Relaxed structures from a DFT study of gaseous Co(O2CH)2; name: bis(formato)cobalt

They can include metastable forms and fragments. An ion may have rearranged or come apart. Learned potentials proposed many of the starting structures.

The neutral form of Co(O2CH)2 (2 C, 1 Co, 2 H and 4 O atoms, quartet), relaxed in ωB97X-D3(BJ):
9
pbc="F F F"
Co 0.009 0.003 0.003
O -0.067 0.623 -1.934
C 0.844 -0.216 -2.182
O 1.306 -0.936 -1.251
H 1.234 -0.32 -3.202
O 0.135 0.92 1.815
C -0.847 0.215 2.181
O -1.367 -0.605 1.373
H -1.248 0.315 3.197

The cation of Co(O2CH)2 (2 C, 1 Co, 2 H and 4 O atoms, charge +1, triplet), relaxed in ωB97X-D3(BJ):
9
pbc="F F F"
Co 0 0 0.001
O -1.765 -0.551 0.295
C -1.317 -1.629 0.809
O -0.043 -1.684 0.816
H -1.958 -2.422 1.2
O 0.043 1.684 -0.817
C 1.317 1.629 -0.809
O 1.765 0.551 -0.295
H 1.958 2.422 -1.201

The anion of Co(O2CH)2 (2 C, 1 Co, 2 H and 4 O atoms, charge -1, triplet), relaxed in ωB97X-D3(BJ):
9
pbc="F F F"
Co 0 0.001 0.001
O 0.774 1.044 -2.784
C 0.888 -0.166 -2.632
O 0.636 -0.862 -1.584
H 1.253 -0.786 -3.482
O -0.773 -1.045 2.78
C -0.887 0.166 2.632
O -0.636 0.865 1.586
H -1.253 0.783 3.484
